Relaxed structures: P-3m1 Zr5Te6(11-20) on R-3m Sb2Te2Se(0001)

1 cell of Zr5Te6(11-20) on 10 of Sb2Te2Se(0001), with [0001] along [10-10]; the film is strained by +3.0% and +2.1% in the plane and −2.2% along its normal. The learned potential PET-MAD placed the film on the substrate, for up to three pairs of terminations. DFT then relaxed up to 6 Å on each side of the interface, with the rest of the substrate held and the rest of the film rigid, and the same atoms of each slab alone.

The interface (60 Sb, 30 Se, 96 Te and 30 Zr atoms), relaxed in r2SCAN+rVV10:
216
Lattice="0 7.273 0 -20.9954 0 0 0 0 53.76" pbc="T T F"
Te -18.891 3.635 6.912
Te -14.692 3.635 6.912
Te -10.493 3.635 6.912
Te -6.294 3.635 6.912
Te -2.095 3.635 6.912
Te -20.99 7.272 6.912
Te -16.791 7.272 6.912
Te -12.592 7.272 6.912
Te -8.393 7.272 6.912
Te -4.194 7.272 6.912
Sb -18.892 1.214 8.636
Sb -14.693 1.214 8.636
Sb -10.494 1.214 8.636
Sb -6.295 1.214 8.636
Sb -2.096 1.214 8.636
Sb -20.992 4.85 8.636
Sb -16.793 4.85 8.636
Sb -12.594 4.85 8.636
Sb -8.395 4.85 8.636
Sb -4.195 4.85 8.636
Se -20.989 2.427 10.432
Se -16.79 2.427 10.432
Se -12.591 2.427 10.432
Se -8.392 2.427 10.432
Se -4.193 2.427 10.432
Se -18.89 6.063 10.432
Se -14.691 6.063 10.432
Se -10.492 6.063 10.432
Se -6.293 6.063 10.432
Se -2.094 6.063 10.432
Sb -16.796 0 12.226
Sb -12.597 0 12.226
Sb -8.398 0 12.226
Sb -4.199 0 12.226
Sb 0 0 12.226
Sb -18.896 3.636 12.226
Sb -14.697 3.636 12.226
Sb -10.498 3.636 12.226
Sb -6.299 3.636 12.226
Sb -2.099 3.636 12.226
Te -18.896 1.212 13.96
Te -14.697 1.212 13.96
Te -10.498 1.212 13.96
Te -6.299 1.212 13.96
Te -2.099 1.212 13.96
Te -16.796 4.849 13.96
Te -12.597 4.849 13.96
Te -8.398 4.849 13.96
Te -4.199 4.849 13.96
Te 0 4.849 13.96
Te -16.796 2.424 17.069
Te -12.597 2.424 17.069
Te -8.398 2.424 17.069
Te -4.199 2.424 17.069
Te 0 2.424 17.069
Te -18.896 6.061 17.069
Te -14.697 6.061 17.069
Te -10.498 6.061 17.069
Te -6.299 6.061 17.069
Te -2.099 6.061 17.069
Sb -16.796 0 18.803
Sb -12.597 0 18.803
Sb -8.398 0 18.803
Sb -4.199 0 18.803
Sb 0 0 18.803
Sb -18.896 3.636 18.803
Sb -14.697 3.636 18.803
Sb -10.498 3.636 18.803
Sb -6.299 3.636 18.803
Sb -2.099 3.636 18.803
Se -18.896 1.212 20.585
Se -14.697 1.212 20.585
Se -10.498 1.212 20.585
Se -6.299 1.212 20.585
Se -2.099 1.212 20.585
Se -16.796 4.849 20.585
Se -12.597 4.849 20.585
Se -8.398 4.849 20.585
Se -4.199 4.849 20.585
Se 0 4.849 20.585
Sb -16.796 2.424 22.366
Sb -12.597 2.424 22.366
Sb -8.398 2.424 22.366
Sb -4.199 2.424 22.366
Sb 0 2.424 22.366
Sb -18.896 6.061 22.366
Sb -14.697 6.061 22.366
Sb -10.498 6.061 22.366
Sb -6.299 6.061 22.366
Sb -2.099 6.061 22.366
Te -16.796 0 24.101
Te -12.597 0 24.101
Te -8.398 0 24.101
Te -4.199 0 24.101
Te 0 0 24.101
Te -18.896 3.636 24.101
Te -14.697 3.636 24.101
Te -10.498 3.636 24.101
Te -6.299 3.636 24.101
Te -2.099 3.636 24.101
Te -18.896 1.212 27.21
Te -14.697 1.212 27.21
Te -10.498 1.212 27.21
Te -6.299 1.212 27.21
Te -2.099 1.212 27.21
Te -16.796 4.849 27.21
Te -12.597 4.849 27.21
Te -8.398 4.849 27.21
Te -4.199 4.849 27.21
Te 0 4.849 27.21
Sb -16.796 2.424 28.944
Sb -12.597 2.424 28.944
Sb -8.398 2.424 28.944
Sb -4.199 2.424 28.944
Sb 0 2.424 28.944
Sb -18.896 6.061 28.944
Sb -14.697 6.061 28.944
Sb -10.498 6.061 28.944
Sb -6.299 6.061 28.944
Sb -2.099 6.061 28.944
Se -8.337 0.035 30.679
Se -16.705 0.068 30.66
Se -14.742 3.663 30.703
Se -6.412 3.721 30.699
Se -4.088 0.007 30.811
Se -19.017 3.632 30.839
Se -10.434 3.571 30.809
Se -12.658 7.265 30.766
Se -2.087 3.564 30.915
Se -0.039 7.206 30.929
Sb -14.663 1.07 32.303
Sb -8.479 4.727 32.368
Sb -6.285 1.253 32.491
Sb -16.781 4.846 32.491
Sb -2.136 1.009 32.574
Sb -18.852 1.109 32.619
Sb -20.931 4.608 32.608
Sb -4.245 4.794 32.621
Sb -10.422 1.029 32.659
Sb -12.594 4.734 32.717
Te -8.373 2.426 34.145
Te -14.722 6.072 34.149
Te -16.784 2.56 34.282
Te -6.31 6.234 34.288
Te -20.74 2.196 34.449
Te -12.518 2.159 34.387
Te -4.299 2.398 34.43
Te -18.813 5.943 34.441
Te -2.352 5.873 34.456
Te -10.606 5.766 34.578
Zr -18.577 2.686 36.694
Zr -4.466 6.25 36.661
Te -16.376 0.566 36.984
Te -6.841 4.32 37.03
Te -2.163 0.783 37.102
Te -9.308 0.951 37.107
Te -0.004 4.32 37.115
Te -13.842 4.552 37.065
Zr -11.862 2.467 37.171
Zr -4.539 2.503 37.4
Zr -18.698 6.102 37.406
Zr -11.353 6.2 37.412
Zr -15.041 2.498 38.657
Zr -8.37 6.172 38.892
Te -5.694 0.44 38.957
Te -19.715 1.012 38.96
Te -17.453 4.119 38.996
Te -3.439 4.619 38.961
Te -12.899 0.655 39.071
Te -10.356 4.099 39.073
Zr -0.745 6.239 39.057
Zr -7.661 2.513 39.184
Zr -1.443 2.588 39.233
Zr -15.341 6.131 39.22
Zr -18.507 6.208 40.796
Te -2.416 0.463 40.944
Te -9.295 0.764 40.926
Te -16.343 0.968 40.917
Zr -4.595 2.543 40.91
Te -13.846 4.158 40.88
Te -6.782 4.621 40.92
Zr -11.498 6.118 40.911
Te -20.804 4.294 40.964
Zr -15.069 6.17 42.501
Zr -7.733 2.544 42.596
Zr -1.429 2.524 42.588
Te -5.724 0.518 42.817
Te -12.754 0.748 42.817
Te -19.777 0.889 42.801
Te -10.386 4.168 42.805
Te -17.398 4.326 42.821
Te -3.441 4.545 42.81
Zr -0.84 6.109 43.075
Zr -8.338 6.227 43.067
Zr -15.081 2.531 43.22
Zr -4.586 2.533 44.539
Zr -18.907 6.073 44.666
Zr -11.261 6.267 44.663
Te -2.275 0.825 44.836
Te -9.283 1.177 44.815
Te -20.875 3.887 44.815
Te -6.881 4.253 44.83
Te -16.24 0.335 44.868
Zr -18.245 2.411 44.926
Zr -11.918 2.649 44.931
Te -13.923 4.727 44.873
Zr -4.57 6.168 45.08
Zr -15.08 2.528 46.222
Zr -0.991 6.048 46.185
Zr -8.172 6.295 46.184
Te -19.775 0.494 46.839
Te -5.874 0.735 46.82
Te -3.284 4.317 46.816
Te -10.386 4.57 46.834
Te -12.774 0.847 46.905
Te -17.381 4.21 46.901

The strained slab of P-3m1 Zr5Te6(11-20) alone (36 Te and 30 Zr atoms), relaxed in r2SCAN+rVV10:
66
Lattice="0 7.273 0 -20.9954 0 0 0 0 24" pbc="T T F"
Te -16.447 0.614 6.947
Te -2.406 0.833 6.945
Te -13.703 4.545 6.944
Te -9.433 0.871 6.992
Te -20.746 4.293 6.971
Te -6.714 4.389 6.996
Zr -18.542 2.533 7.54
Zr -4.495 6.216 7.509
Zr -11.773 2.502 7.641
Zr -4.596 2.548 7.931
Zr -18.603 6.127 7.891
Zr -11.423 6.196 7.877
Zr -15.025 2.575 8.733
Zr -0.943 6.182 8.886
Zr -8.388 6.231 9
Zr -7.689 2.576 9.245
Zr -1.414 2.558 9.204
Te -19.899 0.922 9.325
Zr -15.345 6.195 9.271
Te -5.821 0.454 9.359
Te -12.975 0.711 9.35
Te -17.343 4.119 9.399
Te -10.266 4.081 9.353
Te -3.367 4.612 9.382
Te -2.35 0.513 11.049
Te -13.859 4.232 10.986
Te -20.901 4.401 11.02
Zr -18.459 6.237 11.025
Te -9.263 0.789 11.079
Te -16.31 0.976 11.069
Zr -4.601 2.541 11.147
Te -6.811 4.621 11.077
Zr -11.462 6.152 11.068
Zr -15.057 6.191 12.687
Zr -1.417 2.545 12.775
Zr -7.721 2.565 12.783
Te -5.712 0.538 13.003
Te -12.742 0.768 13.003
Te -19.765 0.91 12.987
Te -10.374 4.189 12.991
Te -17.386 4.346 13.008
Te -3.428 4.565 12.996
Zr -0.828 6.13 13.261
Zr -8.326 6.247 13.253
Zr -15.069 2.551 13.406
Zr -4.574 2.554 14.725
Zr -11.248 6.288 14.849
Zr -18.895 6.094 14.852
Te -2.262 0.846 15.022
Te -9.271 1.198 15.001
Te -20.863 3.908 15.002
Te -6.869 4.274 15.017
Te -16.228 0.355 15.054
Zr -18.233 2.432 15.113
Zr -11.906 2.67 15.118
Te -13.911 4.748 15.059
Zr -4.558 6.189 15.267
Zr -15.068 2.549 16.409
Zr -0.978 6.068 16.371
Zr -8.16 6.315 16.37
Te -19.763 0.515 17.025
Te -5.862 0.756 17.006
Te -3.272 4.338 17.002
Te -10.374 4.591 17.02
Te -12.762 0.867 17.092
Te -17.369 4.231 17.087

The interface (60 Sb, 30 Se, 96 Te and 30 Zr atoms), relaxed in r2SCAN+rVV10:
216
Lattice="0 7.273 0 -20.9954 0 0 0 0 53.76" pbc="T T F"
Te -18.891 3.635 6.793
Te -14.692 3.635 6.793
Te -10.493 3.635 6.793
Te -6.294 3.635 6.793
Te -2.095 3.635 6.793
Te -20.99 7.272 6.793
Te -16.791 7.272 6.793
Te -12.592 7.272 6.793
Te -8.393 7.272 6.793
Te -4.194 7.272 6.793
Sb -18.892 1.214 8.516
Sb -14.693 1.214 8.516
Sb -10.494 1.214 8.516
Sb -6.295 1.214 8.516
Sb -2.096 1.214 8.516
Sb -20.992 4.85 8.516
Sb -16.793 4.85 8.516
Sb -12.594 4.85 8.516
Sb -8.395 4.85 8.516
Sb -4.195 4.85 8.516
Se -20.989 2.427 10.313
Se -16.79 2.427 10.313
Se -12.591 2.427 10.313
Se -8.392 2.427 10.313
Se -4.193 2.427 10.313
Se -18.89 6.063 10.313
Se -14.691 6.063 10.313
Se -10.492 6.063 10.313
Se -6.293 6.063 10.313
Se -2.094 6.063 10.313
Sb -16.796 0 12.106
Sb -12.597 0 12.106
Sb -8.398 0 12.106
Sb -4.199 0 12.106
Sb 0 0 12.106
Sb -18.896 3.636 12.106
Sb -14.697 3.636 12.106
Sb -10.498 3.636 12.106
Sb -6.299 3.636 12.106
Sb -2.099 3.636 12.106
Te -18.896 1.212 13.841
Te -14.697 1.212 13.841
Te -10.498 1.212 13.841
Te -6.299 1.212 13.841
Te -2.099 1.212 13.841
Te -16.796 4.849 13.841
Te -12.597 4.849 13.841
Te -8.398 4.849 13.841
Te -4.199 4.849 13.841
Te 0 4.849 13.841
Te -16.796 2.424 16.95
Te -12.597 2.424 16.95
Te -8.398 2.424 16.95
Te -4.199 2.424 16.95
Te 0 2.424 16.95
Te -18.896 6.061 16.95
Te -14.697 6.061 16.95
Te -10.498 6.061 16.95
Te -6.299 6.061 16.95
Te -2.099 6.061 16.95
Sb -16.796 0 18.684
Sb -12.597 0 18.684
Sb -8.398 0 18.684
Sb -4.199 0 18.684
Sb 0 0 18.684
Sb -18.896 3.636 18.684
Sb -14.697 3.636 18.684
Sb -10.498 3.636 18.684
Sb -6.299 3.636 18.684
Sb -2.099 3.636 18.684
Se -18.896 1.212 20.465
Se -14.697 1.212 20.465
Se -10.498 1.212 20.465
Se -6.299 1.212 20.465
Se -2.099 1.212 20.465
Se -16.796 4.849 20.465
Se -12.597 4.849 20.465
Se -8.398 4.849 20.465
Se -4.199 4.849 20.465
Se 0 4.849 20.465
Sb -16.796 2.424 22.247
Sb -12.597 2.424 22.247
Sb -8.398 2.424 22.247
Sb -4.199 2.424 22.247
Sb 0 2.424 22.247
Sb -18.896 6.061 22.247
Sb -14.697 6.061 22.247
Sb -10.498 6.061 22.247
Sb -6.299 6.061 22.247
Sb -2.099 6.061 22.247
Te -16.796 0 23.981
Te -12.597 0 23.981
Te -8.398 0 23.981
Te -4.199 0 23.981
Te 0 0 23.981
Te -18.896 3.636 23.981
Te -14.697 3.636 23.981
Te -10.498 3.636 23.981
Te -6.299 3.636 23.981
Te -2.099 3.636 23.981
Te -18.896 1.212 27.09
Te -14.697 1.212 27.09
Te -10.498 1.212 27.09
Te -6.299 1.212 27.09
Te -2.099 1.212 27.09
Te -16.796 4.849 27.09
Te -12.597 4.849 27.09
Te -8.398 4.849 27.09
Te -4.199 4.849 27.09
Te 0 4.849 27.09
Sb -16.796 2.424 28.825
Sb -12.597 2.424 28.825
Sb -8.398 2.424 28.825
Sb -4.199 2.424 28.825
Sb 0 2.424 28.825
Sb -18.896 6.061 28.825
Sb -14.697 6.061 28.825
Sb -10.498 6.061 28.825
Sb -6.299 6.061 28.825
Sb -2.099 6.061 28.825
Se -16.831 0.022 30.614
Se -8.503 0.078 30.636
Se -18.889 3.646 30.562
Se -14.697 3.63 30.589
Se -6.313 3.571 30.635
Se -2.123 3.63 30.618
Se -10.425 3.693 30.607
Se 0 7.221 30.611
Se -4.145 0.012 30.667
Se -12.573 7.176 30.653
Sb -16.797 4.821 32.337
Sb -2.124 1.131 32.407
Sb -18.859 1.224 32.388
Sb -10.454 1.184 32.406
Sb -6.313 1.228 32.425
Sb -8.429 4.836 32.401
Sb -20.952 4.873 32.403
Sb -12.597 4.878 32.39
Sb -14.711 1.174 32.495
Sb -4.171 4.771 32.458
Te -4.202 2.317 34.121
Te -16.794 2.415 34.097
Te -8.405 2.49 34.121
Te -14.706 5.977 34.106
Te -2.083 5.983 34.111
Te -18.872 6.117 34.095
Te -10.502 6.091 34.11
Te -12.716 2.353 34.321
Te -20.916 2.466 34.276
Te -6.266 6.029 34.276
Te -8.588 0.488 36.98
Te -10.865 4.037 37.024
Te -3.95 4.274 37.02
Te -15.501 0.552 37.089
Te -1.69 0.733 37.054
Te -18.071 4.238 37.08
Zr -13.127 2.291 37.393
Zr -20.434 2.495 37.376
Zr -6.272 6.025 37.429
Zr -16.785 2.4 38.796
Te -19.119 0.522 38.9
Te -5.137 0.921 38.883
Te -7.416 3.857 38.882
Te -14.443 4.274 38.896
Zr -9.406 5.938 38.899
Zr -3.134 6.123 38.91
Te -12.092 0.192 38.953
Te -0.46 4.585 38.959
Zr -10.097 2.314 39.177
Zr -2.463 2.47 39.196
Zr -16.78 6.034 39.274
Zr -6.28 6.027 40.545
Zr -20.511 2.41 40.739
Zr -13.041 2.376 40.725
Te -1.547 0.351 40.974
Te -8.572 0.539 40.969
Te -15.639 0.795 41.008
Te -17.915 3.995 41.015
Te -3.978 4.258 40.981
Te -11.004 4.432 40.959
Zr -19.887 6.041 41.15
Zr -13.666 6.019 41.145
Zr -6.266 2.394 41.286
Zr -2.735 2.3 42.831
Zr -9.822 2.49 42.832
Zr -16.773 6.032 42.834
Te -5.017 0.342 42.882
Te -12.062 0.539 42.864
Te -19.007 0.826 42.901
Te -14.542 3.96 42.899
Te -0.492 4.249 42.869
Te -7.534 4.442 42.882
Te -1.507 0.237 44.587
Te -8.489 0.499 44.59
Te -15.506 0.861 44.63
Zr -6.272 2.393 44.578
Te -18.041 3.924 44.646
Te -4.065 4.293 44.594
Te -11.048 4.548 44.587
Zr -19.955 6.03 44.681
Zr -13.597 6.027 44.676
Zr -20.578 2.368 44.918
Zr -12.983 2.419 44.92
Zr -6.283 6.03 45.171
Zr -9.889 2.439 46.032
Zr -2.654 2.359 46.032
Zr -16.769 6.031 45.996
Zr -9.578 6.029 46.417
Zr -2.968 6.021 46.421
Zr -16.754 2.395 46.518
Te -18.956 0.533 46.959
Te -11.884 0.496 46.97
Te -4.964 0.754 46.989
Te -7.578 4.025 46.989
Te -14.569 4.256 46.965
Te -0.651 4.294 46.974

The strained slab of P-3m1 Zr5Te6(11-20) alone (36 Te and 30 Zr atoms), relaxed in r2SCAN+rVV10:
66
Lattice="0 7.273 0 -20.9954 0 0 0 0 24" pbc="T T F"
Te -8.55 0.441 6.923
Te -3.988 4.365 6.926
Te -1.591 0.849 6.99
Te -10.939 3.956 6.986
Te -15.476 0.574 7.059
Te -18.058 4.237 7.061
Zr -13.155 2.27 7.642
Zr -20.376 2.538 7.645
Zr -6.268 6.041 7.607
Zr -16.765 2.405 8.798
Zr -9.444 5.954 8.88
Zr -3.09 6.13 8.879
Te -19.072 0.495 8.997
Te -5.097 0.951 8.963
Te -7.438 3.859 8.967
Te -14.459 4.314 8.991
Te -12.066 0.145 9.067
Te -0.47 4.663 9.07
Zr -10.085 2.317 9.193
Zr -2.453 2.49 9.197
Zr -16.765 6.041 9.311
Zr -6.268 6.042 10.601
Zr -13.05 2.376 10.749
Zr -20.482 2.432 10.755
Te -1.551 0.389 11.007
Te -8.571 0.543 10.999
Te -3.96 4.273 11.001
Te -10.985 4.418 11.005
Te -15.637 0.8 11.055
Te -17.893 4.009 11.058
Zr -19.876 6.049 11.242
Zr -13.655 6.03 11.239
Zr -6.258 2.405 11.365
Te -12.053 0.549 12.933
Zr -2.726 2.31 12.899
Zr -9.813 2.499 12.901
Te -0.483 4.259 12.937
Zr -16.764 6.041 12.903
Te -5.008 0.352 12.95
Te -18.998 0.835 12.97
Te -14.532 3.97 12.967
Te -7.524 4.451 12.951
Zr -6.263 2.402 14.647
Te -1.498 0.246 14.655
Te -8.48 0.508 14.659
Te -15.497 0.871 14.698
Te -18.032 3.934 14.714
Te -4.056 4.303 14.662
Te -11.039 4.558 14.656
Zr -19.946 6.04 14.75
Zr -13.588 6.037 14.744
Zr -20.569 2.378 14.987
Zr -12.974 2.429 14.988
Zr -6.273 6.039 15.239
Zr -9.88 2.448 16.101
Zr -2.645 2.368 16.101
Zr -16.76 6.04 16.065
Zr -9.569 6.038 16.486
Zr -2.959 6.031 16.49
Zr -16.745 2.405 16.586
Te -18.947 0.543 17.028
Te -11.874 0.506 17.038
Te -14.56 4.266 17.033
Te -0.642 4.303 17.043
Te -4.955 0.763 17.057
Te -7.569 4.034 17.058
